Relaxed point defects in MgNb2O4 (Cc)

Each is one defect in a periodic cell, named by the atoms that it adds and removes. Nearby atoms may have rearranged, and its site needn't be the most stable one. Unless it was free, the lattice is the bulk crystal's, which may come from another functional.

One Nb vacancy (Mg12Nb23O48, net moment 1 μB), relaxed in r2SCAN:
83
Lattice="3.0077 0 -9.5981 5.6431 8.7079 0.0001 0 -17.4157 0" pbc="T T T"
Nb 3.065 -7.981 -9.564
Nb 8.607 -2.17 -9.573
Nb 8.576 3.602 -9.583
Nb 3.059 -13.77 -9.494
Nb 3.088 -2.143 -9.497
O 7.137 -9.537 -9.163
O 7.139 -0.66 -9.216
O 7.146 2.093 -9.156
O 7.144 5.168 -9.213
O 7.111 -6.345 -9.115
O 7.191 -3.658 -9.14
Mg 5.652 -4.925 -8.877
Mg 5.384 0.888 -8.912
Mg 5.617 -10.773 -8.74
O 3.99 -15.182 -8.459
O 3.987 -3.684 -8.453
O 4.025 -9.492 -8.422
O 4.009 -12.261 -8.309
O 4.004 -6.464 -8.323
O 4.038 -0.734 -8.302
Nb 2.357 -15.22 -7.204
Nb 2.317 -9.434 -7.169
Nb 2.32 -3.648 -7.168
Nb 7.835 -3.598 -7.155
Nb 7.812 2.176 -7.184
Nb 7.871 7.995 -7.214
O 6.445 -7.907 -6.793
O 6.388 -5.154 -6.795
O 6.367 0.637 -6.804
O 6.387 6.452 -6.809
O 6.42 -2.123 -6.73
O 6.405 3.694 -6.742
Mg 4.874 -6.666 -6.386
Mg 4.898 -0.888 -6.406
Mg 4.87 -12.514 -6.341
O 3.27 -2.117 -6.054
O 3.261 -13.723 -6.031
O 3.27 -7.915 -6.045
O 3.311 0.655 -5.958
O 3.282 -10.954 -5.904
O 3.261 -5.159 -5.939
Nb 1.579 -13.773 -4.77
Nb 1.588 -7.97 -4.77
Nb 7.14 -7.997 -4.827
Nb 1.605 -2.185 -4.789
Nb 7.094 -2.194 -4.754
Nb 7.1 3.617 -4.773
O 5.725 -9.485 -4.357
O 5.676 -6.473 -4.394
O 5.64 -0.645 -4.398
O 5.636 5.182 -4.396
O 5.664 -3.727 -4.296
O 5.699 2.126 -4.308
Mg 4.15 -10.688 -3.976
Mg 4.177 0.901 -3.974
Mg 4.092 -5.04 -3.782
O 2.546 2.122 -3.673
O 2.54 -9.501 -3.625
O 2.525 -6.45 -3.599
O 2.525 -3.691 -3.621
O 2.566 -0.679 -3.584
O 2.543 -12.272 -3.502
Nb 0.92 -15.291 -2.406
Nb 0.848 -9.447 -2.366
Nb 0.829 -3.598 -2.353
Nb 0.779 -0.655 -2.427
Nb 0.806 -6.508 -2.347
Nb 6.375 -3.646 -2.343
O 5.096 -7.949 -1.976
O 4.935 0.658 -2.019
O 4.943 3.694 -1.96
O 4.912 6.529 -1.989
O 5.021 -5.202 -1.948
O 4.938 -2.126 -1.946
Mg 3.397 -12.518 -1.58
Mg 3.425 -0.853 -1.582
O 1.966 0.65 -1.326
O 1.787 -13.782 -1.198
O 1.803 -7.973 -1.173
O 1.762 -2.038 -1.212
O 1.795 -10.966 -1.101
O 1.715 -5.061 -1.097
Mg 3.688 -7.911 -0.645
